Relaxed crystal structures

Fe4Si7 (P-4c2), relaxed in r2SCAN:
{"group": "P-4c2", "cell": {"a": 5.496, "c": 17.092}, "sites": [["Fe", "2c", 0, 0, 0], ["Fe", "4i", 0, 0.5, 0.4353], ["Fe", "4h", 0.5, 0.5, 0.1312], ["Fe", "4i", 0, 0.5, 0.1928], ["Fe", "2a", 0, 0, 0.25], ["Si", "8j", 0.1563, 0.1976, 0.1135], ["Si", "8j", 0.3218, 0.8422, 0.1826], ["Si", "4e", 0.3346, 0.3346, 0.25], ["Si", "8j", 0.3437, 0.2264, 0.9596]]}

FeCoSi (F-43m), relaxed in r2SCAN:
{"group": "F-43m", "cell": {"a": 5.35}, "sites": [["Co", "4c", 0.25, 0.25, 0.25], ["Fe", "4b", 0.5, 0.5, 0.5], ["Si", "4a", 0, 0, 0]]}

Fe3Co2Si2 (P-4m2), relaxed in r2SCAN:
{"group": "P-4m2", "cell": {"a": 3.86, "c": 5.516}, "sites": [["Fe", "1a", 0, 0, 0], ["Co", "1b", 0.5, 0.5, 0], ["Co", "1d", 0, 0, 0.5], ["Si", "2g", 0, 0.5, 0.2594], ["Fe", "2g", 0, 0.5, 0.7367]]}

Fe5Si3 (I41/amd), relaxed in r2SCAN:
{"group": "I4_1/amd", "origin": 1, "cell": {"a": 5.5, "c": 10.976}, "sites": [["Fe", "4a", 0, 0, 0], ["Si", "4b", 0, 0, 0.5], ["Si", "8e", 0, 0, 0.2472], ["Fe", "16f", 0.2572, 0.25, 0.125]]}

Fe3Co2Si3 (I-42d), relaxed in r2SCAN:
{"group": "I-42d", "cell": {"a": 5.522, "c": 11.052}, "sites": [["Fe", "4a", 0, 0, 0], ["Si", "4b", 0, 0, 0.5], ["Si", "8c", 0, 0, 0.2475], ["Fe", "8d", 0.2567, 0.25, 0.125], ["Co", "8d", 0.7425, 0.25, 0.125]]}

Fe4Co4Si3 (I-4m2), relaxed in r2SCAN:
{"group": "I-4m2", "cell": {"a": 3.884, "c": 16.628}, "sites": [["Fe", "2a", 0, 0, 0], ["Co", "4e", 0, 0, 0.1662], ["Co", "4e", 0, 0, 0.3339], ["Si", "4f", 0, 0.5, 0.079], ["Si", "2d", 0, 0.5, 0.75], ["Fe", "2c", 0, 0.5, 0.25], ["Fe", "4f", 0, 0.5, 0.9232]]}

Fe5Co6Si4 (P-4m2), relaxed in r2SCAN:
{"group": "P-4m2", "cell": {"a": 3.912, "c": 11.06}, "sites": [["Co", "1a", 0, 0, 0], ["Co", "2e", 0, 0, 0.2467], ["Co", "2f", 0.5, 0.5, 0.2451], ["Co", "1d", 0, 0, 0.5], ["Fe", "1c", 0.5, 0.5, 0.5], ["Si", "2g", 0, 0.5, 0.1194], ["Si", "2g", 0, 0.5, 0.6269], ["Fe", "2g", 0, 0.5, 0.3739], ["Fe", "2g", 0, 0.5, 0.8852]]}

FeNiSi (F-43m), relaxed in r2SCAN:
{"group": "F-43m", "cell": {"a": 5.435}, "sites": [["Ni", "4c", 0.25, 0.25, 0.25], ["Fe", "4b", 0.5, 0.5, 0.5], ["Si", "4a", 0, 0, 0]]}
